Relaxed structures from a DFT study of interstitial H near the interface of pseudomorphic Al0.25Ga0.75N on GaN(0001)

They can include metastable forms and reference structures, such as a clean host or a free molecule. Learned potentials proposed many of the starting structures, and made any amorphous part.

A periodic cell (Al40Ga280HN320, charge -1), relaxed in HSE06:
641
Lattice="12.7344 11.0283 0 -12.7344 11.0283 0 0 0 25.7721" pbc="T T T"
N -0.002 1.84 0.711
N -4.78 4.595 0.714
N -1.592 4.595 0.712
N 1.589 4.595 0.711
N 4.777 4.595 0.712
N -6.369 7.352 0.669
N -3.186 7.356 0.714
N -0.001 7.354 0.67
N 3.183 7.356 0.714
N 6.367 7.353 0.669
N -11.142 10.107 0.712
N -7.962 10.108 0.714
N -4.775 10.109 0.713
N -1.595 10.109 0.713
N 1.592 10.11 0.713
N 4.772 10.109 0.713
N 7.96 10.109 0.713
N 11.139 10.108 0.714
N -9.551 12.866 0.667
N -6.367 12.869 0.714
N -3.184 12.867 0.669
N -0.001 12.869 0.713
N 3.182 12.867 0.669
N 6.365 12.869 0.713
N 9.548 12.866 0.67
N -4.777 15.623 0.714
N -1.591 15.622 0.714
N 1.589 15.622 0.713
N 4.776 15.622 0.714
N -3.184 18.383 0.713
N -0.001 18.379 0.67
N 3.182 18.381 0.714
Ga -3.185 3.671 1.334
Ga -0.001 3.677 1.344
Ga 3.182 3.671 1.331
Ga -4.782 6.436 1.335
Ga -1.589 6.437 1.333
Ga 1.586 6.436 1.333
Ga 4.779 6.437 1.333
Ga -9.552 9.19 1.347
Ga -6.368 9.185 1.335
Ga -3.185 9.191 1.348
Ga -0.001 9.186 1.335
Ga 3.182 9.191 1.348
Ga 6.366 9.186 1.335
Ga 9.549 9.19 1.348
Ga -11.139 11.95 1.331
Ga -7.965 11.95 1.334
Ga -4.772 11.95 1.335
Ga -1.598 11.951 1.335
Ga 1.595 11.951 1.335
Ga 4.769 11.951 1.335
Ga 7.962 11.95 1.335
Ga 11.137 11.95 1.333
Ga -6.368 14.705 1.347
Ga -3.184 14.699 1.336
Ga -0.001 14.705 1.349
Ga 3.182 14.699 1.336
Ga 6.366 14.705 1.349
Ga -4.781 17.465 1.335
Ga -1.588 17.464 1.336
Ga 1.586 17.464 1.336
Ga 4.779 17.464 1.336
Ga -0.001 20.213 1.334
N -3.186 3.674 3.292
N -0.002 3.676 3.298
N 3.183 3.674 3.29
N -4.779 6.435 3.293
N -1.592 6.435 3.292
N 1.589 6.435 3.291
N 4.776 6.435 3.292
N -9.552 9.19 3.3
N -6.368 9.188 3.293
N -3.185 9.191 3.301
N -0.001 9.19 3.293
N 3.182 9.192 3.301
N 6.366 9.189 3.293
N 9.549 9.19 3.301
N -11.142 11.948 3.29
N -7.961 11.948 3.292
N -4.774 11.948 3.293
N -1.594 11.949 3.293
N 1.592 11.949 3.293
N 4.772 11.949 3.293
N 7.959 11.948 3.293
N 11.139 11.948 3.291
N -6.368 14.705 3.3
N -3.184 14.702 3.293
N -0.001 14.705 3.302
N 3.182 14.703 3.294
N 6.365 14.705 3.301
N -4.778 17.463 3.293
N -1.591 17.462 3.293
N 1.589 17.462 3.294
N 4.776 17.462 3.293
N -0.002 20.216 3.292
Ga -0.001 1.837 3.926
Ga -4.776 4.596 3.929
Ga -1.594 4.596 3.927
Ga 1.592 4.596 3.926
Ga 4.773 4.596 3.927
Ga -6.368 7.352 3.934
Ga -3.185 7.352 3.929
Ga -0.001 7.353 3.931
Ga 3.183 7.352 3.928
Ga 6.366 7.353 3.932
Ga -11.145 10.11 3.927
Ga -7.959 10.11 3.928
Ga -4.777 10.11 3.93
Ga -1.592 10.111 3.93
Ga 1.59 10.111 3.93
Ga 4.775 10.111 3.93
Ga 7.957 10.11 3.929
Ga 11.142 10.11 3.928
Ga -9.552 12.866 3.929
Ga -6.368 12.865 3.928
Ga -3.185 12.867 3.934
Ga -0.001 12.866 3.931
Ga 3.182 12.867 3.934
Ga 6.366 12.866 3.93
Ga 9.549 12.867 3.931
Ga -4.775 15.624 3.929
Ga -1.594 15.624 3.931
Ga 1.592 15.624 3.931
Ga 4.773 15.624 3.931
Ga -3.185 18.379 3.93
Ga -0.001 18.38 3.933
Ga 3.183 18.379 3.93
N -0.002 1.837 5.882
N -4.777 4.596 5.885
N -1.594 4.596 5.882
N 1.591 4.596 5.882
N 4.775 4.596 5.882
N -6.368 7.352 5.888
N -3.186 7.352 5.885
N -0.002 7.354 5.885
N 3.183 7.353 5.883
N 6.367 7.353 5.886
N -11.144 10.109 5.883
N -7.959 10.109 5.884
N -4.776 10.109 5.886
N -1.593 10.111 5.886
N 1.59 10.111 5.886
N 4.775 10.111 5.886
N 7.957 10.11 5.885
N 11.141 10.109 5.884
N -9.551 12.866 5.883
N -6.367 12.866 5.884
N -3.184 12.867 5.888
N -0.001 12.867 5.887
N 3.182 12.867 5.889
N 6.365 12.867 5.886
N 9.549 12.866 5.885
N -4.775 15.624 5.885
N -1.593 15.624 5.887
N 1.591 15.624 5.888
N 4.774 15.624 5.887
N -3.185 18.38 5.886
N -0.001 18.379 5.887
N 3.183 18.379 5.886
Ga -3.185 3.677 6.521
Ga -0.001 3.676 6.518
Ga 3.183 3.677 6.518
Ga -4.776 6.433 6.524
Ga -1.594 6.433 6.52
Ga 1.591 6.434 6.52
Ga 4.774 6.433 6.52
Ga -9.552 9.19 6.521
Ga -6.368 9.19 6.523
Ga -3.185 9.19 6.524
Ga -0.001 9.192 6.522
Ga 3.183 9.191 6.522
Ga 6.366 9.191 6.523
Ga 9.549 9.19 6.522
Ga -11.144 11.947 6.518
Ga -7.959 11.947 6.52
Ga -4.776 11.947 6.523
Ga -1.593 11.948 6.524
Ga 1.59 11.948 6.524
Ga 4.775 11.948 6.524
Ga 7.957 11.947 6.522
Ga 11.141 11.947 6.52
Ga -6.368 14.705 6.52
Ga -3.185 14.705 6.524
Ga -0.001 14.705 6.525
Ga 3.183 14.705 6.525
Ga 6.366 14.705 6.524
Ga -4.776 17.461 6.524
Ga -1.593 17.462 6.525
Ga 1.591 17.462 6.525
Ga 4.774 17.462 6.525
Ga -0.001 20.219 6.521
N -3.186 3.677 8.473
N -0.002 3.676 8.473
N 3.183 3.677 8.47
N -4.775 6.433 8.479
N -1.594 6.434 8.473
N 1.591 6.436 8.473
N 4.775 6.434 8.473
N -9.552 9.189 8.476
N -6.367 9.189 8.477
N -3.184 9.19 8.48
N -0.001 9.193 8.476
N 3.183 9.193 8.478
N 6.365 9.19 8.478
N 9.548 9.189 8.478
N -11.144 11.946 8.47
N -7.958 11.946 8.473
N -4.775 11.947 8.477
N -1.592 11.948 8.479
N 1.59 11.949 8.479
N 4.774 11.948 8.479
N 7.956 11.947 8.476
N 11.139 11.946 8.473
N -6.367 14.705 8.476
N -3.185 14.705 8.479
N -0.001 14.705 8.482
N 3.183 14.706 8.48
N 6.366 14.705 8.481
N -4.777 17.461 8.478
N -1.593 17.462 8.479
N 1.591 17.462 8.479
N 4.774 17.462 8.479
N -0.001 20.217 8.474
Ga -0.002 1.836 9.109
Ga -4.774 4.596 9.119
Ga -1.594 4.596 9.112
Ga 1.592 4.596 9.109
Ga 4.774 4.596 9.112
Ga -6.367 7.352 9.116
Ga -3.183 7.35 9.119
Ga -0.003 7.353 9.11
Ga 3.184 7.352 9.112
Ga 6.365 7.352 9.115
Ga -11.145 10.109 9.113
Ga -7.959 10.108 9.113
Ga -4.777 10.11 9.117
Ga -1.592 10.111 9.117
Ga 1.59 10.111 9.116
Ga 4.775 10.111 9.117
Ga 7.956 10.11 9.117
Ga 11.142 10.108 9.113
Ga -9.552 12.866 9.107
Ga -6.367 12.866 9.113
Ga -3.185 12.867 9.115
Ga -0.001 12.866 9.118
Ga 3.182 12.867 9.116
Ga 6.366 12.866 9.118
Ga 9.548 12.868 9.11
Ga -4.777 15.624 9.118
Ga -1.595 15.625 9.119
Ga 1.592 15.625 9.119
Ga 4.774 15.625 9.119
Ga -3.186 18.379 9.118
Ga -0.001 18.382 9.116
Ga 3.183 18.38 9.119
N -0.004 1.833 11.059
N -4.772 4.596 11.074
N -1.596 4.597 11.063
N 1.593 4.6 11.059
N 4.774 4.598 11.064
N -3.183 7.348 11.074
N -6.366 7.351 11.068
N -0.006 7.356 11.059
N 3.187 7.353 11.064
N 6.365 7.352 11.067
N -11.146 10.108 11.064
N -7.957 10.105 11.066
N -4.778 10.11 11.072
N -1.591 10.113 11.072
N 1.588 10.112 11.071
N 4.777 10.113 11.072
N 7.954 10.11 11.071
N 11.143 10.104 11.065
N -9.549 12.865 11.054
N -6.364 12.865 11.066
N -3.184 12.868 11.068
N -0.001 12.865 11.074
N 3.182 12.868 11.068
N 6.365 12.865 11.073
N 9.545 12.869 11.059
N -4.776 15.624 11.073
N -1.596 15.626 11.075
N 1.593 15.626 11.075
N 4.773 15.626 11.075
N -3.186 18.376 11.073
N -0.001 18.381 11.069
N 3.183 18.379 11.074
Ga -3.179 3.674 11.718
Ga -0.001 3.676 11.69
Ga 3.183 3.674 11.702
Ga -4.776 6.433 11.716
Ga -1.588 6.429 11.717
Ga 1.589 6.441 11.699
Ga 4.774 6.431 11.716
Ga -9.554 9.194 11.705
Ga -6.368 9.187 11.713
Ga -3.184 9.188 11.704
Ga -0.002 9.188 11.712
Ga 3.183 9.191 11.7
Ga 6.365 9.187 11.714
Ga 9.549 9.189 11.701
Ga -11.142 11.947 11.702
Ga -7.958 11.945 11.699
Ga -4.774 11.949 11.713
Ga -1.595 11.949 11.714
Ga 1.593 11.949 11.713
Ga 4.772 11.95 11.714
Ga 7.959 11.949 11.712
Ga 11.133 11.944 11.699
Ga -6.373 14.704 11.704
Ga -3.187 14.703 11.715
Ga -0.001 14.706 11.703
Ga 3.183 14.704 11.715
Ga 6.369 14.706 11.704
Ga -4.781 17.462 11.715
Ga -1.591 17.465 11.715
Ga 1.589 17.465 11.716
Ga 4.777 17.465 11.715
Ga 0.001 20.22 11.716
N 3.182 3.64 13.649
N 0.003 3.673 13.625
N 1.561 6.473 13.644
N 3.183 9.196 13.646
N 9.545 9.186 13.646
N -11.113 11.965 13.649
N -7.976 11.955 13.647
N 11.092 11.953 13.644
N -6.374 14.703 13.65
N -3.176 3.64 13.675
N -4.802 6.448 13.674
N -1.558 6.443 13.675
N 4.801 6.445 13.673
N -9.555 9.195 13.65
N -6.365 9.152 13.671
N -3.182 9.187 13.65
N -0.002 9.162 13.669
N 6.363 9.153 13.673
N -4.742 11.963 13.671
N -1.622 11.967 13.672
N 1.621 11.968 13.673
N 4.743 11.968 13.672
N 7.982 11.963 13.67
N -3.187 14.671 13.674
N -0.001 14.707 13.65
N 3.183 14.673 13.674
N 6.37 14.707 13.651
N -4.81 17.477 13.673
N -1.563 17.481 13.674
N 1.561 17.482 13.674
N 4.805 17.481 13.674
N 0.001 20.188 13.674
Ga -0.016 1.83 14.261
Ga -4.767 4.591 14.296
Ga -1.567 4.58 14.319
Ga 1.59 4.611 14.261
Ga 4.759 4.584 14.312
Ga -3.176 7.347 14.296
Al 6.359 7.347 14.279
Al -6.364 7.351 14.278
Al 0 7.355 14.274
Ga 3.181 7.356 14.288
Ga -11.142 10.127 14.313
Ga -7.96 10.109 14.29
Ga -4.773 10.106 14.291
Ga -1.595 10.11 14.291
Ga 1.592 10.11 14.29
Ga 4.772 10.11 14.291
Ga 7.957 10.106 14.291
Ga 11.137 10.107 14.289
Al -9.541 12.859 14.251
Ga -6.369 12.866 14.29
Al -3.185 12.867 14.277
Ga -0.001 12.871 14.291
Al 3.182 12.869 14.277
Ga 6.366 12.87 14.291
Al 9.548 12.863 14.274
Ga -4.787 15.62 14.294
Ga -1.593 15.625 14.292
Ga 1.589 15.627 14.292
Ga 4.779 15.625 14.292
Ga -3.189 18.381 14.292
Al -0.001 18.388 14.28
Ga 3.182 18.39 14.294
N -9.488 12.829 16.11
N -0.081 1.819 16.174
N 1.567 4.673 16.174
N -6.361 7.346 16.173
N 6.359 7.348 16.173
N -0.008 7.373 16.168
N 3.192 7.409 16.242
N -7.979 10.078 16.245
N -4.74 10.087 16.247
N -1.625 10.099 16.247
N 1.621 10.099 16.247
N 4.745 10.1 16.247
N 7.982 10.088 16.247
N 11.097 10.071 16.243
N -6.353 12.897 16.245
N -3.181 12.869 16.172
N -0.001 12.905 16.247
N 3.181 12.871 16.172
N 6.36 12.904 16.247
N 9.528 12.861 16.168
N -4.815 15.602 16.249
N -1.564 15.608 16.248
N 1.561 15.609 16.248
N 4.808 15.608 16.248
N -3.192 18.408 16.248
N -0.001 18.386 16.174
N 3.183 18.421 16.249
N -1.512 4.548 16.269
N -4.793 4.573 16.25
N 4.778 4.561 16.261
N -3.173 7.378 16.25
N -11.113 10.121 16.261
Ga 4.768 6.417 16.849
Ga 1.585 6.463 16.834
Al -9.561 9.208 16.847
Al -3.18 9.184 16.846
Al 3.185 9.198 16.846
Ga 6.361 9.177 16.849
Al 9.544 9.182 16.846
Ga -7.957 11.944 16.838
Ga 11.113 11.936 16.834
Ga -4.765 11.95 16.85
Ga 7.958 11.951 16.85
Al -6.389 14.702 16.847
Ga -3.19 14.698 16.849
Al -0.002 14.708 16.846
Ga 3.184 14.7 16.85
Al 6.374 14.707 16.846
Ga -1.585 17.471 16.849
Ga 4.782 17.471 16.85
Ga 0.009 20.23 16.849
Al 0.138 3.595 16.892
Ga 3.078 3.614 16.879
Ga -3.15 3.664 16.851
Ga -4.774 6.432 16.851
Ga -1.566 6.409 16.851
Ga -6.364 9.177 16.85
Ga -0.004 9.188 16.85
Ga -1.6 11.955 16.851
Ga 1.598 11.955 16.85
Ga 4.766 11.956 16.851
Ga -11.143 12.068 16.879
Ga -4.792 17.461 16.851
Ga 1.583 17.473 16.85
H 1.569 2.769 17.507
N -9.549 9.181 18.743
N -3.186 9.194 18.739
N 3.182 9.194 18.74
N 9.547 9.189 18.74
N -6.359 14.706 18.743
N -0.001 14.705 18.739
N 6.363 14.704 18.739
N -3.195 3.64 18.813
N -0.044 3.701 18.802
N -4.81 6.453 18.81
N -1.566 6.461 18.813
N 1.558 6.455 18.803
N 4.811 6.462 18.811
N -6.368 9.153 18.81
N -0.001 9.156 18.81
N 6.366 9.157 18.808
N -7.994 11.967 18.805
N -4.744 11.967 18.809
N -1.625 11.968 18.809
N 1.623 11.968 18.809
N 4.741 11.968 18.809
N 7.988 11.966 18.809
N 11.107 11.965 18.803
N -3.182 14.666 18.808
N 3.182 14.667 18.808
N -4.809 17.481 18.81
N -1.563 17.477 18.808
N 1.558 17.478 18.81
N 4.808 17.478 18.809
N -0.007 20.171 18.811
N 3.222 3.663 18.862
N -11.113 11.919 18.862
Ga 0.007 1.85 19.413
Ga -4.785 4.59 19.409
Ga -1.605 4.603 19.427
Ga 1.585 4.582 19.413
Ga 4.796 4.603 19.423
Al 0 7.35 19.408
Al -6.368 7.353 19.41
Ga -3.185 7.364 19.409
Ga 3.181 7.357 19.407
Al 6.366 7.356 19.409
Ga -11.139 10.086 19.423
Ga -7.971 10.109 19.408
Ga -4.771 10.107 19.41
Ga -1.6 10.106 19.411
Ga 1.597 10.106 19.41
Ga 4.767 10.106 19.411
Ga 7.965 10.107 19.41
Ga 11.137 10.108 19.407
Al -9.561 12.871 19.414
Ga -6.374 12.876 19.408
Al -3.186 12.867 19.41
Ga -0.001 12.875 19.411
Al 3.182 12.867 19.41
Ga 6.367 12.875 19.411
Al 9.553 12.868 19.408
Ga -4.781 15.619 19.411
Ga -1.587 15.619 19.41
Ga 1.584 15.62 19.41
Ga 4.781 15.619 19.41
Ga -3.185 18.388 19.411
Al -0.004 18.378 19.409
Ga 3.185 18.386 19.41
N -6.369 7.352 21.302
N -0.002 7.355 21.302
N 6.368 7.356 21.302
N -9.55 12.865 21.312
N -3.184 12.867 21.302
N 3.182 12.867 21.301
N 9.548 12.867 21.302
N -0.003 18.376 21.302
N -0.004 1.873 21.382
N -4.813 4.577 21.372
N -1.574 4.585 21.392
N 1.559 4.581 21.382
N 4.818 4.585 21.389
N -3.188 7.394 21.372
N 3.183 7.392 21.371
N -11.112 10.076 21.389
N -7.993 10.089 21.372
N -4.745 10.092 21.371
N -1.626 10.092 21.371
N 1.623 10.093 21.371
N 4.742 10.092 21.371
N 7.99 10.092 21.371
N 11.108 10.089 21.371
N -6.368 12.905 21.372
N -0.001 12.904 21.371
N 6.365 12.904 21.371
N -4.805 15.605 21.373
N -1.56 15.603 21.371
N 1.558 15.604 21.371
N 4.805 15.604 21.371
N -3.184 18.417 21.372
N 3.183 18.414 21.372
Ga -3.189 3.668 21.977
Al -0.005 3.679 21.97
Ga 3.186 3.671 21.967
Ga -4.784 6.438 21.971
Ga -1.588 6.442 21.976
Ga 1.583 6.438 21.972
Ga 4.783 6.442 21.975
Al -9.551 9.187 21.978
Ga -6.37 9.182 21.97
Al -3.186 9.192 21.973
Ga -0.001 9.182 21.971
Al 3.182 9.191 21.972
Ga 6.367 9.184 21.972
Al 9.55 9.191 21.972
Ga -11.137 11.947 21.967
Ga -7.968 11.952 21.972
Ga -4.771 11.953 21.971
Ga -1.601 11.952 21.972
Ga 1.598 11.952 21.972
Ga 4.767 11.952 21.972
Ga 7.966 11.953 21.971
Ga 11.134 11.951 21.972
Al -6.365 14.706 21.978
Ga -3.184 14.696 21.972
Al -0.001 14.704 21.973
Ga 3.182 14.696 21.972
Al 6.365 14.705 21.974
Ga -4.784 17.466 21.972
Ga -1.586 17.465 21.972
Ga 1.583 17.465 21.972
Ga 4.782 17.465 21.972
Ga -0.004 20.206 21.975
N -3.189 3.636 23.936
N 3.184 3.638 23.932
N -0.003 3.677 23.869
N -4.811 6.453 23.931
N -1.56 6.457 23.936
N 1.556 6.457 23.933
N 4.809 6.457 23.935
N -9.549 9.188 23.873
N -6.368 9.15 23.93
N -3.185 9.192 23.869
N -0.001 9.153 23.931
N 3.182 9.192 23.868
N 6.366 9.152 23.931
N 9.549 9.19 23.868
N -11.109 11.965 23.932
N -7.992 11.966 23.933
N -4.741 11.967 23.93
N -1.627 11.968 23.931
N 1.625 11.968 23.931
N 4.739 11.968 23.931
N 7.991 11.967 23.931
N 11.104 11.966 23.933
N -6.365 14.704 23.873
N -3.184 14.665 23.931
N -0.001 14.704 23.868
N 3.182 14.665 23.931
N 6.365 14.704 23.869
N -4.811 17.482 23.931
N -1.559 17.48 23.931
N 1.556 17.48 23.931
N 4.809 17.48 23.931
N -0.004 20.176 23.935
Ga -0.001 1.843 24.526
Ga -4.782 4.593 24.532
Ga -1.589 4.594 24.528
Ga 1.587 4.593 24.526
Ga 4.779 4.593 24.528
Al -6.368 7.352 24.54
Ga -3.186 7.359 24.531
Al -0.001 7.354 24.541
Ga 3.182 7.359 24.531
Al 6.366 7.354 24.541
Ga -11.14 10.106 24.528
Ga -7.963 10.107 24.531
Ga -4.773 10.107 24.53
Ga -1.597 10.108 24.53
Ga 1.595 10.108 24.53
Ga 4.77 10.108 24.53
Ga 7.962 10.107 24.53
Ga 11.136 10.107 24.531
Al -9.552 12.867 24.537
Ga -6.368 12.871 24.531
Al -3.185 12.866 24.54
Ga -0.001 12.872 24.531
Al 3.182 12.867 24.54
Ga 6.366 12.872 24.53
Al 9.549 12.866 24.541
Ga -4.78 15.622 24.532
Ga -1.589 15.621 24.531
Ga 1.586 15.621 24.531
Ga 4.778 15.621 24.531
Ga -3.185 18.386 24.53
Al -0.002 18.379 24.541
Ga 3.183 18.384 24.532
